Relaxed structures from a DFT study of these cases:
- a single Ta adatom on W(110)
- a 2-atom Ta cluster on W(110)
- a 3-atom Ta cluster on W(110)
- a 4-atom Ta cluster on W(110)
- a 5-atom Ta cluster on W(110)
- a 6-atom Ta cluster on W(110)

They can include metastable forms and reference structures, such as a clean host or a free molecule. Learned potentials proposed many of the starting structures, and made any amorphous part.

A slab (Ta4W96, net moment 1.3 μB), relaxed in r2SCAN+rVV10 with the first 48 atoms held:
100
Lattice="10.9521 -7.7443 0 7.3014 10.3257 0 0 0 25.2" pbc="T T F"
W 7.301 -5.163 2
W 10.039 -5.163 2
W 3.651 -2.581 2
W 6.389 -2.581 2
W 9.127 -2.581 2
W 11.865 -2.581 2
W 0 0 2
W 2.738 0 2
W 5.476 0 2
W 8.214 0 2
W 10.952 0 2
W 13.69 0 2
W 1.825 2.581 2
W 4.563 2.581 2
W 7.301 2.581 2
W 10.039 2.581 2
W 12.778 2.581 2
W 15.516 2.581 2
W 3.651 5.163 2
W 6.389 5.163 2
W 9.127 5.163 2
W 11.865 5.163 2
W 5.476 7.744 2
W 8.214 7.744 2
W 9.127 -6.454 4.236
W 5.476 -3.872 4.236
W 8.214 -3.872 4.236
W 10.952 -3.872 4.236
W 1.825 -1.291 4.236
W 4.563 -1.291 4.236
W 7.301 -1.291 4.236
W 10.039 -1.291 4.236
W 12.778 -1.291 4.236
W 0.913 1.291 4.236
W 3.651 1.291 4.236
W 6.389 1.291 4.236
W 9.127 1.291 4.236
W 11.865 1.291 4.236
W 14.603 1.291 4.236
W 2.738 3.872 4.236
W 5.476 3.872 4.236
W 8.214 3.872 4.236
W 10.952 3.872 4.236
W 13.69 3.872 4.236
W 4.563 6.454 4.236
W 7.301 6.454 4.236
W 10.039 6.454 4.236
W 6.389 9.035 4.236
W 10.035 -5.18 6.454
W 3.653 -2.58 6.484
W 6.392 -2.581 6.488
W 9.129 -2.583 6.477
W 11.879 -2.571 6.454
W 2.727 -0.006 6.48
W 5.473 0.002 6.493
W 8.214 -0.003 6.488
W 10.949 0.01 6.481
W 13.692 0.014 6.475
W 1.828 2.58 6.465
W 4.565 2.594 6.48
W 7.301 2.579 6.484
W 10.035 2.581 6.48
W 12.769 2.587 6.479
W 15.503 2.575 6.475
W 3.666 5.179 6.465
W 6.396 5.161 6.482
W 9.128 5.162 6.48
W 11.863 5.167 6.48
W 14.593 5.162 6.481
W 5.483 7.739 6.486
W 8.218 7.738 6.482
W 7.291 10.306 6.465
W 5.477 -3.866 8.649
W 10.952 -3.872 8.646
W 12.794 -1.25 8.639
W 9.121 1.287 8.649
W 14.597 1.295 8.631
W 16.395 3.843 8.639
W 8.215 3.867 8.646
W 10.944 3.878 8.642
W 4.573 6.441 8.64
W 7.315 6.444 8.64
W 10.044 6.454 8.646
W 6.404 9.03 8.64
W 11.842 -6.482 8.715
W 8.214 -3.886 8.693
W 13.71 -3.841 8.715
W 1.851 -1.291 8.656
W 4.572 -1.286 8.664
W 7.314 -1.299 8.655
W 10.052 -1.286 8.693
W 3.661 1.283 8.689
W 6.387 1.281 8.664
W 11.847 1.302 8.653
W 5.485 3.848 8.656
W 13.673 3.885 8.653
Ta 10.187 -5.171 10.751
Ta 11.92 -2.718 10.751
Ta 2.154 2.349 10.817
Ta 11.667 -4.378 12.689

A slab (Ta4W96), relaxed in RPBE with the first 48 atoms held:
100
Lattice="11.0765 -7.8323 0 7.3843 10.443 0 0 0 25.4863" pbc="T T F"
W 7.384 -5.222 2.023
W 10.153 -5.222 2.023
W 3.692 -2.61 2.023
W 6.462 -2.61 2.023
W 9.231 -2.61 2.023
W 12 -2.61 2.023
W 0 0 2.023
W 2.769 0 2.023
W 5.538 0 2.023
W 8.307 0 2.023
W 11.076 0 2.023
W 13.846 0 2.023
W 1.846 2.61 2.023
W 4.615 2.61 2.023
W 7.384 2.61 2.023
W 10.153 2.61 2.023
W 12.923 2.61 2.023
W 15.692 2.61 2.023
W 3.693 5.222 2.023
W 6.462 5.222 2.023
W 9.231 5.222 2.023
W 12 5.222 2.023
W 5.538 7.832 2.023
W 8.307 7.832 2.023
W 9.231 -6.527 4.284
W 5.538 -3.916 4.284
W 8.307 -3.916 4.284
W 11.076 -3.916 4.284
W 1.846 -1.306 4.284
W 4.615 -1.306 4.284
W 7.384 -1.306 4.284
W 10.153 -1.306 4.284
W 12.923 -1.306 4.284
W 0.923 1.306 4.284
W 3.692 1.306 4.284
W 6.462 1.306 4.284
W 9.231 1.306 4.284
W 12 1.306 4.284
W 14.769 1.306 4.284
W 2.769 3.916 4.284
W 5.538 3.916 4.284
W 8.307 3.916 4.284
W 11.076 3.916 4.284
W 13.846 3.916 4.284
W 4.615 6.527 4.284
W 7.384 6.527 4.284
W 10.153 6.527 4.284
W 6.462 9.138 4.284
W 7.384 -5.221 6.548
W 2.76 -0.012 6.545
W 5.522 -0.014 6.542
W 1.838 2.591 6.542
W 4.606 2.599 6.535
W 7.383 2.612 6.547
W 3.694 5.221 6.547
W 6.47 5.234 6.535
W 9.238 5.242 6.542
W 5.555 7.847 6.542
W 8.316 7.844 6.545
W 11.068 -7.826 6.56
W 10.148 -5.217 6.555
W 3.7 -2.616 6.56
W 6.467 -2.615 6.555
W 9.232 -2.608 6.551
W 11.998 -2.617 6.561
W 8.302 -0.004 6.561
W 11.076 0 6.562
W 13.851 0.004 6.561
W 10.155 2.617 6.561
W 12.921 2.608 6.551
W 15.686 2.615 6.555
W 12.005 5.217 6.554
W 9.213 -6.515 8.73
W 11.986 -6.515 8.727
W 5.555 -3.928 8.731
W 8.306 -3.918 8.735
W 11.064 -3.904 8.738
W 1.846 -1.305 8.712
W 4.631 -1.315 8.727
W 7.4 -1.313 8.738
W 14.753 1.313 8.738
W 17.522 1.315 8.727
W 11.089 3.904 8.738
W 13.847 3.918 8.735
W 10.167 6.515 8.727
W 13.831 -3.928 8.809
W 10.159 -1.297 8.753
W 12.897 -1.287 8.785
W 15.698 -1.288 8.809
W 3.678 1.285 8.757
W 6.455 1.288 8.809
W 9.256 1.288 8.785
W 11.994 1.298 8.753
W 5.538 3.916 8.764
W 8.322 3.928 8.809
W 7.399 6.548 8.757
Ta 14.703 -2.565 10.855
Ta 7.45 2.565 10.855
Ta 4.676 2.697 10.912
Ta 6.401 5.135 10.912

A slab (Ta4W96), relaxed in PBEsol with the first 48 atoms held:
100
Lattice="10.9275 -7.7269 0 7.285 10.3025 0 0 0 25.1433" pbc="T T F"
W 7.285 -5.151 1.995
W 10.017 -5.151 1.995
W 3.643 -2.575 1.995
W 6.375 -2.575 1.995
W 9.106 -2.575 1.995
W 11.838 -2.575 1.995
W 0 0 1.995
W 2.732 0 1.995
W 5.464 0 1.995
W 8.195 0 1.995
W 10.927 0 1.995
W 13.659 0 1.995
W 1.821 2.575 1.995
W 4.553 2.575 1.995
W 7.285 2.575 1.995
W 10.017 2.575 1.995
W 12.749 2.575 1.995
W 15.481 2.575 1.995
W 3.643 5.151 1.995
W 6.375 5.151 1.995
W 9.106 5.151 1.995
W 11.838 5.151 1.995
W 5.464 7.727 1.995
W 8.195 7.727 1.995
W 9.106 -6.439 4.227
W 5.464 -3.863 4.227
W 8.195 -3.863 4.227
W 10.927 -3.863 4.227
W 1.821 -1.288 4.227
W 4.553 -1.288 4.227
W 7.285 -1.288 4.227
W 10.017 -1.288 4.227
W 12.749 -1.288 4.227
W 0.911 1.288 4.227
W 3.643 1.288 4.227
W 6.375 1.288 4.227
W 9.106 1.288 4.227
W 11.838 1.288 4.227
W 14.57 1.288 4.227
W 2.732 3.863 4.227
W 5.464 3.863 4.227
W 8.195 3.863 4.227
W 10.927 3.863 4.227
W 13.659 3.863 4.227
W 4.553 6.439 4.227
W 7.285 6.44 4.227
W 10.017 6.44 4.227
W 6.375 9.015 4.227
W 4.545 2.565 6.444
W 6.382 5.162 6.443
W 10.919 -7.721 6.469
W 7.285 -5.151 6.456
W 10.012 -5.147 6.463
W 3.65 -2.581 6.469
W 6.38 -2.579 6.463
W 9.108 -2.572 6.46
W 11.835 -2.58 6.469
W 2.724 -0.011 6.456
W 5.45 -0.013 6.452
W 8.192 -0.004 6.469
W 10.927 0 6.471
W 13.662 0.004 6.469
W 1.814 2.558 6.452
W 7.286 2.575 6.454
W 10.02 2.58 6.469
W 12.746 2.573 6.46
W 15.474 2.579 6.463
W 11.843 5.147 6.463
W 3.642 5.152 6.454
W 9.114 5.169 6.452
W 5.477 7.74 6.452
W 8.203 7.738 6.456
W 9.091 -6.428 8.615
W 11.822 -6.427 8.612
W 5.479 -3.874 8.615
W 8.193 -3.867 8.616
W 10.914 -3.852 8.622
W 1.821 -1.288 8.597
W 4.569 -1.299 8.612
W 7.3 -1.297 8.622
W 10.021 -1.282 8.638
W 3.627 1.266 8.635
W 11.834 1.282 8.638
W 14.555 1.297 8.622
W 17.286 1.3 8.612
W 5.464 3.864 8.632
W 10.941 3.852 8.622
W 13.662 3.868 8.616
W 10.033 6.428 8.612
W 7.3 6.461 8.635
W 13.643 -3.876 8.684
W 12.722 -1.269 8.665
W 15.487 -1.269 8.684
W 6.368 1.269 8.684
W 9.133 1.269 8.664
W 8.211 3.876 8.683
Ta 14.519 -2.54 10.7
Ta 7.336 2.54 10.7
Ta 4.609 2.654 10.749
Ta 6.319 5.073 10.75

A slab (Ta4W96), relaxed in RPBE with the first 48 atoms held:
100
Lattice="11.0765 -7.8323 0 7.3843 10.443 0 0 0 25.4863" pbc="T T F"
W 7.384 -5.222 2.023
W 10.153 -5.222 2.023
W 3.692 -2.61 2.023
W 6.462 -2.61 2.023
W 9.231 -2.61 2.023
W 12 -2.61 2.023
W 0 0 2.023
W 2.769 0 2.023
W 5.538 0 2.023
W 8.307 0 2.023
W 11.076 0 2.023
W 13.846 0 2.023
W 1.846 2.61 2.023
W 4.615 2.61 2.023
W 7.384 2.61 2.023
W 10.153 2.61 2.023
W 12.923 2.61 2.023
W 15.692 2.61 2.023
W 3.693 5.222 2.023
W 6.462 5.222 2.023
W 9.231 5.222 2.023
W 12 5.222 2.023
W 5.538 7.832 2.023
W 8.307 7.832 2.023
W 9.231 -6.527 4.284
W 5.538 -3.916 4.284
W 8.307 -3.916 4.284
W 11.076 -3.916 4.284
W 1.846 -1.306 4.284
W 4.615 -1.306 4.284
W 7.384 -1.306 4.284
W 10.153 -1.306 4.284
W 12.923 -1.306 4.284
W 0.923 1.306 4.284
W 3.692 1.306 4.284
W 6.462 1.306 4.284
W 9.231 1.306 4.284
W 12 1.306 4.284
W 14.769 1.306 4.284
W 2.769 3.916 4.284
W 5.538 3.916 4.284
W 8.307 3.916 4.284
W 11.076 3.916 4.284
W 13.846 3.916 4.284
W 4.615 6.527 4.284
W 7.384 6.527 4.284
W 10.153 6.527 4.284
W 6.462 9.138 4.284
W 10.149 -5.241 6.526
W 12.016 -2.6 6.526
W 13.847 0.013 6.548
W 1.847 2.61 6.537
W 15.68 2.605 6.548
W 3.707 5.241 6.537
W 7.371 10.423 6.537
W 3.695 -2.61 6.558
W 6.465 -2.611 6.561
W 9.232 -2.612 6.552
W 2.756 -0.006 6.554
W 5.534 0.003 6.566
W 8.309 -0.004 6.561
W 11.074 0.008 6.557
W 4.616 2.625 6.554
W 7.385 2.608 6.558
W 10.15 2.61 6.553
W 12.915 2.616 6.552
W 6.468 5.22 6.555
W 9.232 5.22 6.553
W 11.999 5.225 6.553
W 14.761 5.221 6.557
W 5.545 7.828 6.561
W 8.311 7.826 6.555
W 5.541 -3.912 8.739
W 11.07 -3.912 8.736
W 1.87 -1.31 8.75
W 7.399 -1.316 8.743
W 12.933 -1.267 8.74
W 9.227 1.302 8.739
W 11.985 1.316 8.747
W 14.762 1.31 8.722
W 5.551 3.895 8.75
W 8.309 3.913 8.737
W 11.071 3.92 8.733
W 13.83 3.926 8.747
W 16.582 3.894 8.74
W 4.623 6.515 8.73
W 7.397 6.518 8.731
W 10.157 6.526 8.738
W 6.475 9.135 8.73
W 8.307 -3.927 8.783
W 4.624 -1.304 8.756
W 10.164 -1.301 8.783
W 0.908 1.274 8.811
W 3.712 1.291 8.777
W 6.463 1.296 8.756
W 2.793 3.942 8.811
Ta 10.411 -5.316 10.868
Ta 12.173 -2.82 10.867
Ta 2.34 2.262 10.949
Ta 11.974 -4.548 12.75

A slab (Ta4W96), relaxed in PBEsol with the first 48 atoms held:
100
Lattice="10.9275 -7.7269 0 7.285 10.3025 0 0 0 25.1433" pbc="T T F"
W 7.285 -5.151 1.995
W 10.017 -5.151 1.995
W 3.643 -2.575 1.995
W 6.375 -2.575 1.995
W 9.106 -2.575 1.995
W 11.838 -2.575 1.995
W 0 0 1.995
W 2.732 0 1.995
W 5.464 0 1.995
W 8.195 0 1.995
W 10.927 0 1.995
W 13.659 0 1.995
W 1.821 2.575 1.995
W 4.553 2.575 1.995
W 7.285 2.575 1.995
W 10.017 2.575 1.995
W 12.749 2.575 1.995
W 15.481 2.575 1.995
W 3.643 5.151 1.995
W 6.375 5.151 1.995
W 9.106 5.151 1.995
W 11.838 5.151 1.995
W 5.464 7.727 1.995
W 8.195 7.727 1.995
W 9.106 -6.439 4.227
W 5.464 -3.863 4.227
W 8.195 -3.863 4.227
W 10.927 -3.863 4.227
W 1.821 -1.288 4.227
W 4.553 -1.288 4.227
W 7.285 -1.288 4.227
W 10.017 -1.288 4.227
W 12.749 -1.288 4.227
W 0.911 1.288 4.227
W 3.643 1.288 4.227
W 6.375 1.288 4.227
W 9.106 1.288 4.227
W 11.838 1.288 4.227
W 14.57 1.288 4.227
W 2.732 3.863 4.227
W 5.464 3.863 4.227
W 8.195 3.863 4.227
W 10.927 3.863 4.227
W 13.659 3.863 4.227
W 4.553 6.439 4.227
W 7.285 6.44 4.227
W 10.017 6.44 4.227
W 6.375 9.015 4.227
W 10.011 -5.17 6.436
W 11.854 -2.564 6.435
W 1.824 2.574 6.444
W 3.656 5.17 6.447
W 7.273 10.283 6.447
W 3.646 -2.575 6.466
W 6.378 -2.576 6.469
W 9.105 -2.575 6.46
W 2.72 -0.006 6.461
W 5.461 0.002 6.473
W 8.197 -0.003 6.469
W 10.925 0.008 6.465
W 13.661 0.013 6.458
W 4.555 2.589 6.461
W 7.286 2.572 6.466
W 10.013 2.575 6.461
W 12.741 2.581 6.46
W 15.469 2.57 6.458
W 6.38 5.149 6.464
W 9.108 5.15 6.461
W 11.837 5.155 6.461
W 14.562 5.151 6.466
W 5.47 7.723 6.471
W 8.2 7.722 6.465
W 5.465 -3.86 8.621
W 10.92 -3.857 8.604
W 1.846 -1.294 8.633
W 4.565 -1.29 8.639
W 7.299 -1.298 8.627
W 12.755 -1.249 8.622
W 6.38 1.277 8.639
W 9.103 1.286 8.621
W 11.824 1.3 8.629
W 14.564 1.292 8.606
W 5.478 3.842 8.633
W 16.357 3.844 8.622
W 8.198 3.862 8.62
W 10.922 3.868 8.614
W 13.644 3.873 8.629
W 4.559 6.426 8.614
W 7.295 6.432 8.615
W 10.019 6.437 8.62
W 6.388 9.013 8.614
W 8.197 -3.872 8.664
W 10.025 -1.285 8.664
W 0.896 1.256 8.685
W 3.668 1.27 8.654
W 2.757 3.888 8.685
Ta 10.269 -5.243 10.709
Ta 12.01 -2.783 10.71
Ta 2.317 2.225 10.779
Ta 11.813 -4.489 12.538

A slab (Ta5W96, net moment 1.8 μB), relaxed in r2SCAN+rVV10 with the first 48 atoms held:
101
Lattice="10.9521 -7.7443 0 7.3014 10.3257 0 0 0 25.2" pbc="T T F"
W 7.301 -5.163 2
W 10.039 -5.163 2
W 3.651 -2.581 2
W 6.389 -2.581 2
W 9.127 -2.581 2
W 11.865 -2.581 2
W 0 0 2
W 2.738 0 2
W 5.476 0 2
W 8.214 0 2
W 10.952 0 2
W 13.69 0 2
W 1.825 2.581 2
W 4.563 2.581 2
W 7.301 2.581 2
W 10.039 2.581 2
W 12.778 2.581 2
W 15.516 2.581 2
W 3.651 5.163 2
W 6.389 5.163 2
W 9.127 5.163 2
W 11.865 5.163 2
W 5.476 7.744 2
W 8.214 7.744 2
W 9.127 -6.454 4.236
W 5.476 -3.872 4.236
W 8.214 -3.872 4.236
W 10.952 -3.872 4.236
W 1.825 -1.291 4.236
W 4.563 -1.291 4.236
W 7.301 -1.291 4.236
W 10.039 -1.291 4.236
W 12.778 -1.291 4.236
W 0.913 1.291 4.236
W 3.651 1.291 4.236
W 6.389 1.291 4.236
W 9.127 1.291 4.236
W 11.865 1.291 4.236
W 14.603 1.291 4.236
W 2.738 3.872 4.236
W 5.476 3.872 4.236
W 8.214 3.872 4.236
W 10.952 3.872 4.236
W 13.69 3.872 4.236
W 4.563 6.454 4.236
W 7.301 6.454 4.236
W 10.039 6.454 4.236
W 6.389 9.035 4.236
W 4.576 2.599 6.447
W 7.308 -5.168 6.483
W 10.051 -5.166 6.492
W 12.777 -5.16 6.483
W 6.373 -2.594 6.475
W 9.123 -2.587 6.491
W 11.862 -2.582 6.492
W 14.604 -2.568 6.483
W 2.73 -0.014 6.451
W 5.474 -0.017 6.456
W 8.213 -0.005 6.477
W 10.95 0.005 6.487
W 13.686 0.002 6.478
W 16.42 0.004 6.481
W 7.311 2.59 6.46
W 10.051 2.596 6.471
W 12.783 2.579 6.482
W 15.516 2.583 6.478
W 18.245 2.577 6.481
W 6.397 5.176 6.48
W 9.137 5.172 6.473
W 11.875 5.156 6.487
W 8.195 7.738 6.473
W 10.939 7.731 6.473
W 5.499 -3.885 8.636
W 15.499 -1.288 8.646
W 3.654 1.306 8.614
W 14.595 1.297 8.643
W 17.322 1.315 8.647
W 8.231 3.892 8.648
W 10.971 3.85 8.64
W 13.71 3.86 8.646
W 10.047 6.436 8.628
W 7.289 6.474 8.634
W 9.139 -6.448 8.651
W 8.236 -3.879 8.652
W 10.963 -3.867 8.672
W 13.687 -3.833 8.705
W 4.528 -1.317 8.707
W 7.287 -1.317 8.714
W 10.043 -1.301 8.706
W 12.763 -1.286 8.657
W 0.923 1.276 8.742
W 6.384 1.283 8.669
W 9.137 1.306 8.722
W 11.872 1.274 8.652
W 5.483 3.903 8.698
W 9.112 9.013 8.654
Ta 2.707 0.12 10.674
Ta 4.383 2.57 10.745
Ta 5.515 0.043 10.839
Ta 8.262 -0.024 10.756
Ta 7.241 2.541 10.759

A slab (Ta5W96), relaxed in r2SCAN+rVV10 with the first 48 atoms held:
101
Lattice="10.9521 -7.7443 0 7.3014 10.3257 0 0 0 25.2" pbc="T T F"
W 7.301 -5.163 2
W 10.039 -5.163 2
W 3.651 -2.581 2
W 6.389 -2.581 2
W 9.127 -2.581 2
W 11.865 -2.581 2
W 0 0 2
W 2.738 0 2
W 5.476 0 2
W 8.214 0 2
W 10.952 0 2
W 13.69 0 2
W 1.825 2.581 2
W 4.563 2.581 2
W 7.301 2.581 2
W 10.039 2.581 2
W 12.778 2.581 2
W 15.516 2.581 2
W 3.651 5.163 2
W 6.389 5.163 2
W 9.127 5.163 2
W 11.865 5.163 2
W 5.476 7.744 2
W 8.214 7.744 2
W 9.127 -6.454 4.236
W 5.476 -3.872 4.236
W 8.214 -3.872 4.236
W 10.952 -3.872 4.236
W 1.825 -1.291 4.236
W 4.563 -1.291 4.236
W 7.301 -1.291 4.236
W 10.039 -1.291 4.236
W 12.778 -1.291 4.236
W 0.913 1.291 4.236
W 3.651 1.291 4.236
W 6.389 1.291 4.236
W 9.127 1.291 4.236
W 11.865 1.291 4.236
W 14.603 1.291 4.236
W 2.738 3.872 4.236
W 5.476 3.872 4.236
W 8.214 3.872 4.236
W 10.952 3.872 4.236
W 13.69 3.872 4.236
W 4.563 6.454 4.236
W 7.301 6.454 4.236
W 10.039 6.454 4.236
W 6.389 9.035 4.236
W 3.667 5.186 6.442
W 5.46 7.721 6.443
W 10.048 -5.169 6.493
W 6.389 -2.581 6.504
W 9.133 -2.583 6.495
W 11.866 -2.567 6.468
W 0.002 0.003 6.464
W 2.73 0.006 6.493
W 5.473 0.006 6.495
W 8.21 -0.006 6.484
W 10.942 0.005 6.479
W 13.673 0.012 6.485
W 1.824 2.579 6.464
W 4.577 2.588 6.468
W 7.31 2.573 6.479
W 10.039 2.581 6.477
W 12.769 2.589 6.479
W 15.502 2.575 6.468
W 6.406 5.151 6.484
W 9.137 5.157 6.479
W 11.869 5.169 6.484
W 14.606 5.157 6.495
W 8.212 7.73 6.468
W 10.946 7.745 6.495
W 2.792 3.949 8.548
W 6.335 8.958 8.549
W 12.753 -1.258 8.629
W 9.121 1.282 8.64
W 11.845 1.304 8.643
W 14.563 1.303 8.629
W 5.516 3.86 8.629
W 8.234 3.858 8.643
W 10.958 3.881 8.64
W 7.326 6.421 8.629
W 4.563 6.454 8.606
W 5.487 -3.857 8.67
W 8.228 -3.882 8.725
W 10.982 -3.852 8.742
W 4.55 -1.281 8.725
W 7.291 -1.306 8.67
W 10.017 -1.296 8.663
W 3.66 1.326 8.742
W 6.392 1.268 8.663
W 16.419 3.837 8.742
W 13.687 3.895 8.663
W 10.062 6.459 8.663
W 9.097 9.015 8.742
W 0.913 1.291 8.807
Ta 2.104 2.975 10.72
Ta 7.023 9.933 10.72
Ta 9.994 -5.131 10.81
Ta 2.783 -0.031 10.809
Ta 0.913 1.291 12.069

A slab (Ta5W96), relaxed in RPBE with the first 48 atoms held:
101
Lattice="11.0765 -7.8323 0 7.3843 10.443 0 0 0 25.4863" pbc="T T F"
W 7.384 -5.222 2.023
W 10.153 -5.222 2.023
W 3.692 -2.61 2.023
W 6.462 -2.61 2.023
W 9.231 -2.61 2.023
W 12 -2.61 2.023
W 0 0 2.023
W 2.769 0 2.023
W 5.538 0 2.023
W 8.307 0 2.023
W 11.076 0 2.023
W 13.846 0 2.023
W 1.846 2.61 2.023
W 4.615 2.61 2.023
W 7.384 2.61 2.023
W 10.153 2.61 2.023
W 12.923 2.61 2.023
W 15.692 2.61 2.023
W 3.693 5.222 2.023
W 6.462 5.222 2.023
W 9.231 5.222 2.023
W 12 5.222 2.023
W 5.538 7.832 2.023
W 8.307 7.832 2.023
W 9.231 -6.527 4.284
W 5.538 -3.916 4.284
W 8.307 -3.916 4.284
W 11.076 -3.916 4.284
W 1.846 -1.306 4.284
W 4.615 -1.306 4.284
W 7.384 -1.306 4.284
W 10.153 -1.306 4.284
W 12.923 -1.306 4.284
W 0.923 1.306 4.284
W 3.692 1.306 4.284
W 6.462 1.306 4.284
W 9.231 1.306 4.284
W 12 1.306 4.284
W 14.769 1.306 4.284
W 2.769 3.916 4.284
W 5.538 3.916 4.284
W 8.307 3.916 4.284
W 11.076 3.916 4.284
W 13.846 3.916 4.284
W 4.615 6.527 4.284
W 7.384 6.527 4.284
W 10.153 6.527 4.284
W 6.462 9.138 4.284
W 6.442 -2.623 6.549
W 2.763 -0.016 6.522
W 5.534 -0.017 6.532
W 4.632 2.628 6.52
W 7.395 2.62 6.534
W 10.164 2.627 6.542
W 9.241 5.232 6.545
W 8.287 7.825 6.545
W 11.062 7.819 6.546
W 7.392 -5.226 6.556
W 10.166 -5.225 6.564
W 9.225 -2.616 6.565
W 11.996 -2.612 6.564
W 14.771 -2.599 6.556
W 8.304 -0.004 6.552
W 11.073 0.005 6.561
W 13.84 0 6.551
W 16.607 0.004 6.554
W 1.848 2.612 6.558
W 12.929 2.609 6.555
W 15.693 2.613 6.55
W 18.453 2.606 6.554
W 6.472 5.234 6.554
W 12.01 5.215 6.559
W 9.242 -6.525 8.741
W 5.559 -3.93 8.727
W 8.325 -3.927 8.741
W 12.91 -1.297 8.747
W 15.678 -1.301 8.737
W 3.696 1.323 8.716
W 12.006 1.293 8.741
W 14.761 1.312 8.732
W 17.519 1.327 8.738
W 8.321 3.932 8.748
W 11.097 3.895 8.728
W 13.866 3.902 8.739
W 7.372 6.546 8.723
W 10.161 6.51 8.715
W 9.215 9.115 8.749
W 11.085 -3.915 8.761
W 13.836 -3.871 8.792
W 4.581 -1.33 8.813
W 7.373 -1.333 8.812
W 10.163 -1.323 8.794
W 0.929 1.288 8.832
W 6.458 1.298 8.771
W 9.242 1.322 8.817
W 5.543 3.949 8.796
Ta 2.744 0.114 10.791
Ta 8.363 -0.023 10.869
Ta 4.444 2.603 10.861
Ta 7.325 2.559 10.888
Ta 5.581 0.059 10.968

A slab (Ta5W96), relaxed in PBEsol with the first 48 atoms held:
101
Lattice="10.9275 -7.7269 0 7.285 10.3025 0 0 0 25.1433" pbc="T T F"
W 7.285 -5.151 1.995
W 10.017 -5.151 1.995
W 3.643 -2.575 1.995
W 6.375 -2.575 1.995
W 9.106 -2.575 1.995
W 11.838 -2.575 1.995
W 0 0 1.995
W 2.732 0 1.995
W 5.464 0 1.995
W 8.195 0 1.995
W 10.927 0 1.995
W 13.659 0 1.995
W 1.821 2.575 1.995
W 4.553 2.575 1.995
W 7.285 2.575 1.995
W 10.017 2.575 1.995
W 12.749 2.575 1.995
W 15.481 2.575 1.995
W 3.643 5.151 1.995
W 6.375 5.151 1.995
W 9.106 5.151 1.995
W 11.838 5.151 1.995
W 5.464 7.727 1.995
W 8.195 7.727 1.995
W 9.106 -6.439 4.227
W 5.464 -3.863 4.227
W 8.195 -3.863 4.227
W 10.927 -3.863 4.227
W 1.821 -1.288 4.227
W 4.553 -1.288 4.227
W 7.285 -1.288 4.227
W 10.017 -1.288 4.227
W 12.749 -1.288 4.227
W 0.911 1.288 4.227
W 3.643 1.288 4.227
W 6.375 1.288 4.227
W 9.106 1.288 4.227
W 11.838 1.288 4.227
W 14.57 1.288 4.227
W 2.732 3.863 4.227
W 5.464 3.863 4.227
W 8.195 3.863 4.227
W 10.927 3.863 4.227
W 13.659 3.863 4.227
W 4.553 6.439 4.227
W 7.285 6.44 4.227
W 10.017 6.44 4.227
W 6.375 9.015 4.227
W 2.726 -0.014 6.432
W 5.461 -0.017 6.44
W 4.568 2.594 6.429
W 7.294 2.584 6.442
W 7.292 -5.156 6.465
W 10.028 -5.153 6.472
W 12.748 -5.148 6.467
W 6.359 -2.587 6.458
W 9.103 -2.582 6.473
W 11.835 -2.576 6.473
W 14.57 -2.563 6.465
W 8.194 -0.005 6.46
W 10.925 0.003 6.47
W 13.654 0 6.46
W 16.384 0.004 6.463
W 10.026 2.589 6.452
W 12.754 2.573 6.464
W 15.482 2.578 6.459
W 18.205 2.573 6.463
W 11.848 5.144 6.469
W 6.383 5.163 6.464
W 9.116 5.16 6.456
W 8.177 7.721 6.456
W 10.915 7.714 6.457
W 9.115 -6.438 8.623
W 8.213 -3.876 8.625
W 10.934 -3.863 8.645
W 12.738 -1.277 8.631
W 15.468 -1.282 8.623
W 3.647 1.308 8.588
W 6.371 1.28 8.64
W 11.845 1.277 8.625
W 14.564 1.295 8.613
W 17.284 1.309 8.624
W 10.948 3.842 8.613
W 13.677 3.85 8.622
W 8.209 3.88 8.627
W 10.024 6.421 8.602
W 12.769 6.421 8.613
W 7.273 6.46 8.609
W 9.091 8.993 8.631
W 13.645 -3.819 8.671
W 4.519 -1.316 8.687
W 7.275 -1.317 8.685
W 10.028 -1.306 8.674
W 0.916 1.271 8.709
W 9.118 1.304 8.693
W 5.468 3.898 8.671
Ta 2.717 0.112 10.637
Ta 8.229 -0.012 10.713
Ta 7.226 2.531 10.729
Ta 4.397 2.562 10.705
Ta 5.499 0.049 10.805
